Relaxed structures from a DFT study of a Si dangling bond (backed by two C and one N) near the interface of nitrided SiO2 on 4H-SiC(11-20)

They can include metastable forms and reference structures, such as a clean host or a free molecule. Learned potentials proposed many of the starting structures, and made any amorphous part.

A reaction's end (C68ClH4N12O60Si107, net moment 1 μB), relaxed in r2SCAN:
252
Lattice="10.6618 0 0 0 10.0772 0 0.2082 1.0451 27.3764" pbc="T T T"
Si 2.638 0.176 0.603
C 2.728 2.136 0.567
Si 0.953 2.887 0.64
Si 8.02 0.405 0.732
Si 9.954 5.392 0.687
Si 6.201 7.822 0.715
C 6.307 9.695 0.703
Si 6.273 2.859 0.786
Si 4.594 5.293 0.781
Si 0.937 7.848 0.776
N 7.859 2.156 0.909
N 6.218 4.612 0.899
N 0.88 4.65 0.853
N 4.627 7.045 0.907
N 10.012 7.142 0.9
N 1.008 9.611 0.851
C 0.046 2.134 2.135
C 8.939 4.673 2.126
C 3.623 9.666 2.128
Si 0.08 0.245 2.174
Si 5.38 0.269 2.203
C 5.353 2.153 2.248
Si 3.588 2.751 2.207
Si 8.917 2.783 2.179
C 3.588 4.648 2.221
Si 1.824 5.28 2.204
Si 7.17 5.291 2.2
C 1.878 7.16 2.221
C 7.209 7.178 2.154
Si 3.65 7.76 2.211
Si 8.983 7.806 2.184
C 8.967 9.707 2.159
Si 2.725 0.225 3.713
Si 8.074 0.254 3.739
C 2.699 2.124 3.73
Si 0.924 2.759 3.724
C 0.94 4.652 3.748
Si 9.827 5.291 3.728
Si 6.303 7.806 3.735
C 0.944 9.694 3.74
C 6.291 9.697 3.73
C 8.069 2.157 3.752
Si 6.277 2.774 3.766
C 6.29 4.668 3.76
Si 4.5 5.282 3.764
C 4.522 7.182 3.767
C 9.835 7.191 3.75
Si 0.962 7.802 3.758
Si 0.065 0.244 5.283
Si 5.401 0.246 5.274
C 0.056 2.14 5.277
C 5.387 2.142 5.292
Si 3.606 2.758 5.277
Si 8.944 2.769 5.29
C 3.61 4.648 5.291
C 8.945 4.658 5.274
Si 1.833 5.282 5.283
Si 7.17 5.292 5.29
C 1.848 7.178 5.288
C 7.18 7.185 5.278
Si 3.625 7.805 5.29
Si 8.956 7.81 5.286
C 3.62 9.694 5.265
C 8.95 9.697 5.279
C 2.723 2.14 6.822
C 8.055 2.145 6.831
Si 0.948 2.765 6.815
Si 6.277 2.768 6.826
C 0.948 4.654 6.822
C 6.281 4.657 6.828
Si 4.504 5.286 6.824
Si 9.837 5.291 6.813
C 4.509 7.181 6.828
C 9.842 7.183 6.821
Si 0.956 7.807 6.819
Si 6.284 7.81 6.817
C 0.952 9.693 6.826
C 6.285 9.696 6.814
Si 2.726 10.324 6.818
Si 8.06 10.327 6.819
C 7.18 7.182 8.348
Si 8.953 7.808 8.349
Si 5.395 10.318 8.348
C 5.389 2.141 8.361
C 10.722 2.142 8.357
Si 3.614 2.766 8.362
Si 8.947 2.768 8.363
C 3.615 4.655 8.361
C 8.947 4.654 8.355
Si 1.839 5.289 8.352
Si 7.174 5.292 8.355
C 1.846 7.183 8.354
Si 3.624 7.81 8.361
C 3.618 9.697 8.359
C 8.951 9.697 8.365
Si 0.07 10.326 8.367
C 2.724 2.144 9.915
C 8.054 2.146 9.912
Si 0.945 2.761 9.891
Si 6.277 2.77 9.891
C 0.949 4.651 9.892
C 6.282 4.658 9.897
Si 4.508 5.29 9.89
Si 9.836 5.287 9.885
C 4.516 7.184 9.903
C 9.846 7.178 9.88
Si 0.958 7.812 9.89
Si 6.289 7.81 9.875
C 0.959 9.697 9.918
C 6.285 9.693 9.885
Si 2.73 10.326 9.899
Si 8.053 10.334 9.906
C 10.716 2.131 11.433
C 5.397 2.152 11.431
Si 3.61 2.771 11.449
Si 8.937 2.763 11.444
C 3.631 4.662 11.432
C 8.935 4.653 11.44
Si 1.848 5.282 11.412
Si 7.159 5.293 11.429
C 1.861 7.184 11.406
C 7.188 7.191 11.416
Si 3.641 7.806 11.437
Si 8.983 7.809 11.406
C 8.959 9.694 11.448
Si 5.415 10.33 11.411
C 3.617 9.703 11.456
Si 10.734 10.299 11.464
Si 9.861 5.292 12.935
C 9.898 7.181 12.944
Si 1.005 7.797 12.948
Si 8.021 10.344 12.905
C 2.686 2.147 13.036
Si 0.925 2.739 12.97
Si 6.25 2.779 12.983
C 0.944 4.637 12.963
C 6.273 4.664 13.017
Si 4.486 5.293 12.988
C 4.558 7.174 13.011
Si 6.321 7.797 12.969
C 6.29 9.689 12.974
Si 2.72 10.341 13.002
C 8.035 2.142 13.057
C 0.954 9.684 13.091
N 2.009 7.108 14.227
N 10.618 2.029 14.304
N 5.233 2.14 14.272
N 3.499 4.625 14.309
N 7.33 7.127 14.281
Si 1.893 5.373 14.398
Si 8.953 7.726 14.412
N 8.994 9.584 14.418
Si 5.345 10.452 14.387
Si 9.06 2.809 14.488
Si 3.647 2.875 14.475
C 9.017 4.682 14.535
Si 7.239 5.365 14.463
Si 3.589 7.81 14.47
C 3.652 9.679 14.491
Si 10.704 10.375 14.571
H 8.448 9.874 15.242
H 3.142 10.033 15.397
O 6.329 10.1 15.626
O 0.935 5.146 15.724
O 9.669 7.107 15.745
O 6.475 4.917 15.814
Si 10.002 5.491 15.92
O 4.148 7.249 15.892
O 3.133 2.514 16.004
O 0.444 9.922 16.101
Cl 8.453 2.183 16.345
O 4.135 4.666 17.105
Si 5.725 4.998 17.224
Si 6.288 9.949 17.215
Si 3.281 3.332 17.418
O 9.535 5.087 17.41
Si 4.571 7.497 17.425
O 5.041 9.027 17.603
O 7.7 9.306 17.61
Si 0.528 9.97 17.746
O 5.803 6.508 17.784
O 6.197 1.284 17.926
O 1.836 3.606 18.058
O 0.416 1.431 18.17
O 6.367 3.917 18.229
O 1.935 9.389 18.285
O 3.358 7.254 18.464
O 4.118 2.554 18.579
O 10.031 9.158 18.55
Si 5.725 2.541 18.783
Si 0.917 2.687 19.029
Si 9.845 5.032 18.994
Si 8.485 9.294 19.023
O 0.415 6.037 19.331
O 10.268 3.537 19.436
Si 2.73 8.453 19.351
O 7.87 8.045 19.836
O 8.582 5.51 19.897
O 8.225 10.623 19.922
O 3.955 9.235 20.053
O 1.786 2.225 20.301
O 6.25 2.357 20.284
O 1.77 7.891 20.526
Si 0.643 6.769 20.763
Si 8.412 6.868 20.789
Si 7.173 1.214 20.975
O 9.886 7.39 21.249
O 6.13 10.131 21.446
Si 4.547 9.75 21.464
O 3.725 1.019 21.773
Si 2.346 1.841 21.752
O 1.025 5.685 21.906
O 7.447 6.617 22.047
O 8.038 1.952 22.131
O 1.176 0.976 22.476
O 4.291 8.581 22.548
O 2.681 3.151 22.646
O 9.672 4.099 22.64
Si 8.315 3.268 23.048
O 6.993 4.211 22.951
Si 10.832 5.132 23.173
Si 6.828 5.787 23.311
O 5.293 6.301 23.568
Si 4.936 7.88 23.852
O 10.168 6.345 23.977
O 6.392 8.529 24.055
Si 1.027 10.838 24.074
Si 2.326 3.382 24.209
O 1.199 4.522 24.247
O 10.138 10.717 24.437
O 1.918 9.581 24.518
O 8.585 2.784 24.575
O 7.682 5.976 24.682
O 1.657 2.048 24.83
O 8.885 8.253 25.039
O 7.564 10.521 25.009
O 3.608 3.749 25.098
Si 9.093 6.653 25.124
O 4.011 8.222 25.146
Si 8.898 1.328 25.199
Si 7.432 8.932 25.197
Si 2.852 9.175 25.776
Si 4.05 3.999 26.629
O 9.538 6.124 26.585
O 6.909 8.401 26.623
O 3.395 10.496 26.614
O 9.174 1.314 26.782
O 5.603 3.479 26.832
H 0.419 3.62 26.781
O 4.119 5.628 26.846
O 1.885 8.372 26.795
H 5.976 11.088 27.189

A reaction's end (C68ClH4N12O60Si107, net moment 1 μB), relaxed in r2SCAN:
252
Lattice="10.6618 0 0 0 10.0772 0 0.2082 1.0451 27.3764" pbc="T T T"
Si 2.638 0.184 0.599
C 2.728 2.145 0.564
Si 0.953 2.896 0.636
Si 8.02 0.414 0.73
Si 9.954 5.4 0.686
Si 6.201 7.83 0.713
C 6.307 9.703 0.702
Si 6.273 2.868 0.782
Si 4.593 5.301 0.778
Si 0.937 7.856 0.774
N 7.859 2.165 0.908
N 6.217 4.621 0.897
N 0.88 4.659 0.851
N 4.627 7.053 0.907
N 10.011 7.151 0.9
N 1.008 9.62 0.851
C 0.046 2.143 2.132
C 8.939 4.682 2.126
C 3.623 9.674 2.128
Si 0.079 0.254 2.171
Si 5.38 0.279 2.201
C 5.353 2.162 2.245
Si 3.588 2.76 2.203
Si 8.917 2.792 2.176
C 3.588 4.657 2.219
Si 1.824 5.288 2.202
Si 7.169 5.299 2.198
C 1.878 7.169 2.22
C 7.209 7.187 2.153
Si 3.65 7.768 2.208
Si 8.983 7.814 2.182
C 8.966 9.716 2.159
Si 2.724 0.235 3.711
Si 8.074 0.265 3.736
C 2.699 2.134 3.727
Si 0.924 2.768 3.721
C 0.94 4.661 3.746
Si 9.827 5.299 3.726
C 9.835 7.2 3.749
Si 6.303 7.814 3.734
C 0.943 9.703 3.74
C 6.291 9.707 3.729
C 8.069 2.167 3.751
Si 6.277 2.783 3.764
C 6.29 4.677 3.759
Si 4.5 5.29 3.761
C 4.522 7.191 3.766
Si 0.962 7.81 3.754
Si 0.066 0.256 5.282
Si 5.4 0.256 5.274
C 0.056 2.15 5.272
C 5.388 2.151 5.29
Si 3.606 2.767 5.275
Si 8.945 2.778 5.29
C 3.61 4.657 5.289
C 8.945 4.668 5.271
Si 1.833 5.289 5.283
Si 7.17 5.299 5.29
C 1.847 7.187 5.286
C 7.181 7.194 5.276
Si 3.626 7.813 5.29
Si 8.955 7.816 5.285
C 3.62 9.702 5.265
C 8.95 9.705 5.28
Si 8.06 0.262 6.821
C 2.724 2.15 6.82
C 8.056 2.155 6.829
Si 0.946 2.774 6.813
Si 6.279 2.778 6.825
C 0.948 4.662 6.819
C 6.281 4.667 6.826
Si 4.503 5.293 6.824
Si 9.836 5.295 6.814
C 4.511 7.189 6.827
C 9.842 7.191 6.82
Si 0.957 7.813 6.819
Si 6.286 7.815 6.813
C 0.953 9.702 6.826
C 6.284 9.703 6.815
Si 2.729 10.334 6.814
C 1.848 7.188 8.348
C 7.178 7.192 8.348
Si 5.395 10.339 8.35
C 5.392 2.154 8.358
C 10.722 2.151 8.351
Si 3.616 2.776 8.364
Si 8.945 2.775 8.372
C 3.614 4.664 8.358
C 8.947 4.663 8.352
Si 1.837 5.293 8.354
Si 7.173 5.297 8.36
Si 3.622 7.814 8.361
Si 8.953 7.815 8.352
C 3.617 9.704 8.359
C 8.951 9.704 8.364
Si 0.066 10.336 8.368
C 2.724 2.151 9.908
C 8.063 2.159 9.923
Si 0.945 2.768 9.891
Si 6.283 2.779 9.896
C 0.946 4.66 9.891
C 6.279 4.667 9.894
Si 4.507 5.292 9.892
Si 9.827 5.294 9.89
C 4.518 7.193 9.9
C 9.849 7.19 9.881
Si 0.965 7.81 9.88
Si 6.293 7.817 9.882
C 0.954 9.695 9.918
C 6.286 9.707 9.886
Si 2.729 10.334 9.904
Si 8.063 10.348 9.898
C 10.726 2.129 11.411
C 5.393 2.163 11.428
C 3.63 4.672 11.429
C 8.924 4.674 11.425
Si 1.849 5.289 11.419
Si 7.158 5.3 11.427
C 1.86 7.194 11.402
C 7.181 7.198 11.416
Si 3.637 7.813 11.441
Si 8.97 7.802 11.413
Si 5.396 10.343 11.411
Si 3.6 2.78 11.454
Si 8.965 2.792 11.5
C 3.613 9.71 11.456
C 8.954 9.698 11.453
Si 10.732 10.329 11.465
Si 9.856 5.234 12.948
C 9.899 7.179 12.934
Si 8.034 10.343 12.939
C 8.014 2.129 13.042
C 2.667 2.162 13.028
Si 0.869 2.769 12.973
Si 6.252 2.782 12.99
C 0.964 4.663 12.96
C 6.274 4.671 13.014
Si 4.485 5.296 12.993
C 4.555 7.182 13.013
Si 1.005 7.789 12.958
Si 6.317 7.803 12.969
C 6.29 9.701 12.961
Si 2.712 10.359 13.002
C 0.95 9.676 13.077
N 2.009 7.123 14.235
N 10.662 1.994 14.325
N 5.223 2.148 14.269
N 3.5 4.634 14.313
N 7.32 7.145 14.279
Si 9.129 2.861 14.371
Si 1.892 5.384 14.399
Si 8.952 7.725 14.403
N 8.987 9.59 14.409
Si 5.342 10.468 14.383
Si 3.633 2.881 14.468
Si 7.234 5.376 14.474
Si 3.585 7.824 14.475
C 3.649 9.692 14.486
C 8.995 4.729 14.56
Si 10.71 10.363 14.583
H 8.458 9.888 15.242
H 3.144 10.048 15.395
O 6.325 10.086 15.613
O 0.927 5.164 15.722
O 9.677 7.138 15.743
O 6.429 4.931 15.8
Si 9.992 5.516 15.924
O 4.148 7.269 15.896
O 3.127 2.521 15.999
O 0.439 9.873 16.105
Cl 8.478 2.193 16.268
O 4.118 4.678 17.118
Si 5.709 5.008 17.223
Si 6.296 9.958 17.205
Si 3.276 3.334 17.415
O 9.536 5.118 17.419
Si 4.576 7.513 17.43
O 5.047 9.043 17.609
O 7.703 9.306 17.607
Si 0.522 9.954 17.747
O 5.803 6.518 17.784
O 6.212 1.3 17.902
O 1.83 3.6 18.057
O 0.413 1.419 18.161
O 6.361 3.932 18.226
O 1.932 9.385 18.292
O 3.366 7.261 18.471
O 4.121 2.55 18.567
O 10.03 9.147 18.563
Si 5.729 2.547 18.767
Si 0.907 2.678 19.018
Si 9.846 5.032 18.997
Si 8.482 9.291 19.023
O 0.422 6.028 19.346
O 10.261 3.53 19.427
Si 2.73 8.455 19.357
O 7.867 8.043 19.838
O 8.587 5.507 19.91
O 8.222 10.619 19.925
O 3.951 9.245 20.059
O 1.776 2.219 20.296
O 6.25 2.356 20.27
O 1.774 7.889 20.536
Si 0.646 6.769 20.771
Si 8.414 6.869 20.791
Si 7.17 1.218 20.969
O 9.887 7.391 21.254
Si 4.544 9.76 21.467
O 6.126 10.14 21.452
Si 2.338 1.845 21.747
O 3.719 1.027 21.782
O 1.03 5.69 21.919
O 8.034 1.958 22.127
O 7.449 6.623 22.053
O 1.171 0.979 22.476
O 2.667 3.157 22.642
O 9.67 4.104 22.642
O 4.288 8.59 22.552
Si 8.313 3.272 23.044
O 6.99 4.215 22.955
Si 10.831 5.134 23.177
Si 6.826 5.792 23.311
O 5.291 6.307 23.569
Si 4.936 7.886 23.851
O 10.166 6.346 23.983
O 6.391 8.535 24.056
Si 1.027 10.84 24.073
Si 2.321 3.384 24.206
O 1.192 4.52 24.257
O 10.139 10.718 24.442
O 1.917 9.583 24.518
O 8.585 2.787 24.572
O 7.677 5.982 24.687
O 1.661 2.047 24.83
O 8.885 8.257 25.042
O 7.564 10.526 25.014
O 3.606 3.754 25.093
Si 9.088 6.657 25.124
O 4.013 8.227 25.149
Si 8.899 1.333 25.198
Si 7.432 8.937 25.197
Si 2.853 9.18 25.774
Si 4.05 4.006 26.623
O 9.533 6.13 26.588
O 6.911 8.406 26.624
O 3.396 10.501 26.614
O 9.175 1.323 26.783
O 5.603 3.488 26.83
H 0.419 3.63 26.778
O 4.119 5.635 26.844
O 1.887 8.379 26.796
H 5.976 11.095 27.188

A reaction's end (C68ClH4N12O60Si107, net moment 1 μB), relaxed in r2SCAN under constraints:
252
Lattice="10.6618 0 0 0 10.0772 0 0.2082 1.0451 27.3764" pbc="T T T"
Si 2.639 0.185 0.597
C 2.73 2.146 0.564
Si 0.954 2.896 0.634
Si 8.021 0.415 0.728
Si 9.955 5.401 0.684
Si 6.203 7.831 0.711
C 6.308 9.704 0.701
Si 6.275 2.87 0.782
Si 4.595 5.303 0.778
Si 0.938 7.858 0.771
N 7.86 2.167 0.907
N 6.219 4.622 0.897
N 0.881 4.66 0.85
N 4.629 7.055 0.907
N 10.013 7.152 0.899
N 1.009 9.621 0.85
C 0.047 2.144 2.131
C 8.94 4.684 2.125
C 3.624 9.676 2.127
Si 0.08 0.256 2.17
Si 5.381 0.28 2.199
C 5.354 2.163 2.244
Si 3.589 2.761 2.202
Si 8.918 2.794 2.175
C 3.589 4.659 2.219
Si 1.825 5.29 2.2
Si 7.171 5.301 2.197
C 1.88 7.171 2.218
C 7.21 7.188 2.153
Si 3.651 7.77 2.207
Si 8.984 7.816 2.18
C 8.967 9.717 2.159
Si 2.725 0.236 3.709
Si 8.075 0.266 3.735
C 2.7 2.135 3.726
C 8.07 2.168 3.749
Si 0.925 2.77 3.719
C 0.941 4.662 3.745
Si 9.828 5.3 3.725
C 9.836 7.202 3.749
Si 6.304 7.816 3.732
C 0.944 9.704 3.739
C 6.292 9.708 3.728
Si 6.278 2.784 3.762
C 6.291 4.678 3.758
Si 4.501 5.292 3.76
C 4.523 7.193 3.765
Si 0.963 7.811 3.752
Si 0.067 0.258 5.28
Si 5.4 0.258 5.272
C 0.057 2.151 5.271
C 5.388 2.153 5.288
Si 3.607 2.769 5.273
Si 8.946 2.78 5.287
C 3.611 4.659 5.287
C 8.945 4.669 5.27
Si 1.834 5.291 5.281
Si 7.171 5.301 5.288
C 1.848 7.189 5.285
C 7.181 7.196 5.275
Si 3.626 7.815 5.288
Si 8.956 7.819 5.283
C 3.62 9.704 5.264
C 8.951 9.707 5.279
Si 8.061 0.263 6.819
C 2.725 2.152 6.818
C 8.056 2.157 6.826
Si 0.947 2.776 6.81
Si 6.279 2.78 6.823
C 0.949 4.664 6.817
C 6.281 4.669 6.824
Si 4.504 5.295 6.822
Si 9.837 5.298 6.812
C 4.511 7.192 6.826
C 9.842 7.193 6.818
Si 0.957 7.815 6.816
Si 6.287 7.817 6.812
C 0.954 9.704 6.824
C 6.284 9.706 6.814
Si 2.729 10.336 6.812
C 10.723 2.152 8.347
C 8.947 4.666 8.35
C 1.848 7.19 8.346
C 7.178 7.194 8.347
Si 5.395 10.341 8.349
C 5.392 2.156 8.356
Si 3.616 2.778 8.361
Si 8.945 2.777 8.367
C 3.614 4.666 8.357
Si 1.838 5.296 8.352
Si 7.173 5.299 8.358
Si 3.622 7.817 8.36
Si 8.953 7.817 8.351
C 3.618 9.707 8.357
C 8.951 9.707 8.362
Si 0.066 10.338 8.366
C 2.724 2.154 9.905
C 8.062 2.161 9.916
Si 0.945 2.771 9.886
Si 6.283 2.781 9.893
C 0.946 4.663 9.889
C 6.279 4.669 9.893
Si 4.507 5.296 9.89
Si 9.829 5.297 9.887
C 4.517 7.196 9.899
C 9.848 7.192 9.88
Si 0.965 7.813 9.879
Si 6.292 7.82 9.881
C 0.954 9.698 9.917
C 6.285 9.709 9.885
Si 2.729 10.336 9.903
Si 8.062 10.349 9.897
C 10.726 2.134 11.407
C 5.393 2.166 11.425
C 3.63 4.674 11.426
C 8.923 4.677 11.423
Si 1.849 5.293 11.416
Si 7.156 5.302 11.427
C 1.858 7.197 11.4
C 7.18 7.201 11.415
Si 3.637 7.816 11.441
Si 8.968 7.806 11.413
Si 5.395 10.345 11.412
Si 3.602 2.782 11.452
Si 8.962 2.793 11.486
C 3.613 9.712 11.455
C 8.953 9.701 11.453
Si 10.732 10.332 11.465
Si 9.855 5.248 12.947
C 9.896 7.188 12.935
Si 8.033 10.341 12.943
C 8.007 2.127 13.029
C 2.672 2.164 13.024
Si 0.882 2.77 12.964
Si 6.247 2.785 12.99
C 0.962 4.667 12.957
C 6.272 4.673 13.012
Si 4.484 5.299 12.992
C 4.554 7.184 13.011
Si 1.003 7.795 12.957
Si 6.316 7.806 12.97
C 6.289 9.703 12.962
Si 2.712 10.359 13.003
C 0.948 9.681 13.077
N 2.006 7.124 14.23
N 10.672 1.998 14.315
N 5.221 2.15 14.267
Si 9.171 2.897 14.271
N 3.497 4.636 14.309
N 7.318 7.146 14.279
Si 1.89 5.387 14.399
Si 8.948 7.733 14.409
N 8.984 9.599 14.414
Si 5.341 10.47 14.389
Si 3.633 2.884 14.472
Si 7.229 5.376 14.475
Si 3.582 7.823 14.476
C 3.647 9.692 14.486
C 8.992 4.736 14.562
Si 10.706 10.368 14.589
H 8.468 9.924 15.249
H 3.14 10.047 15.394
O 6.316 10.091 15.62
O 0.923 5.164 15.718
O 9.675 7.139 15.741
O 6.428 4.918 15.795
Si 9.99 5.516 15.93
O 4.135 7.249 15.89
O 3.126 2.527 16.002
O 0.458 9.871 16.098
Cl 8.53 2.082 16.451
O 4.119 4.681 17.108
Si 5.713 4.998 17.22
Si 6.275 9.948 17.212
Si 3.268 3.346 17.419
O 9.529 5.132 17.423
Si 4.57 7.493 17.425
O 5.017 9.028 17.586
O 7.664 9.271 17.624
Si 0.528 9.947 17.743
O 5.81 6.511 17.771
O 6.147 1.263 17.946
O 1.821 3.621 18.052
O 0.477 1.406 18.173
O 6.355 3.918 18.222
O 1.923 9.334 18.28
O 3.374 7.229 18.479
O 10.015 9.161 18.547
O 4.103 2.575 18.585
Si 5.713 2.545 18.78
Si 0.913 2.687 19.019
Si 9.839 5.025 19
Si 8.471 9.295 19.022
O 10.25 3.518 19.416
O 0.421 6.012 19.353
Si 2.732 8.428 19.355
O 8.584 5.505 19.916
O 7.879 8.049 19.86
O 8.214 10.627 19.92
O 3.947 9.232 20.052
O 1.778 2.258 20.308
O 6.244 2.369 20.282
O 1.784 7.868 20.542
Si 0.652 6.751 20.777
Si 8.422 6.866 20.801
Si 7.164 1.221 20.967
O 9.897 7.377 21.267
O 6.121 10.139 21.443
Si 4.54 9.755 21.457
Si 2.342 1.854 21.748
O 3.715 1.023 21.767
O 1.036 5.673 21.927
O 8.028 1.952 22.132
O 7.456 6.62 22.062
O 1.173 0.988 22.477
O 9.667 4.097 22.642
O 4.287 8.591 22.55
O 2.684 3.155 22.654
Si 8.309 3.267 23.045
O 6.987 4.212 22.961
Si 10.829 5.123 23.181
Si 6.826 5.789 23.315
O 5.291 6.308 23.57
Si 4.936 7.888 23.848
O 10.166 6.337 23.986
O 6.391 8.536 24.055
Si 1.03 10.84 24.072
Si 2.324 3.38 24.212
O 1.185 4.507 24.264
O 10.143 10.718 24.443
O 1.919 9.58 24.515
O 8.584 2.785 24.575
O 7.673 5.979 24.693
O 1.668 2.041 24.838
O 8.886 8.253 25.04
O 7.567 10.524 25.017
O 3.607 3.757 25.098
Si 9.087 6.653 25.124
O 4.016 8.228 25.148
Si 8.902 1.332 25.197
Si 7.434 8.935 25.195
Si 2.855 9.18 25.771
Si 4.052 4.009 26.625
O 9.532 6.13 26.59
O 6.913 8.406 26.624
O 3.397 10.5 26.614
O 9.178 1.323 26.784
O 5.604 3.49 26.831
H 0.419 3.627 26.778
O 4.12 5.637 26.846
O 1.888 8.38 26.795
H 5.979 11.097 27.186
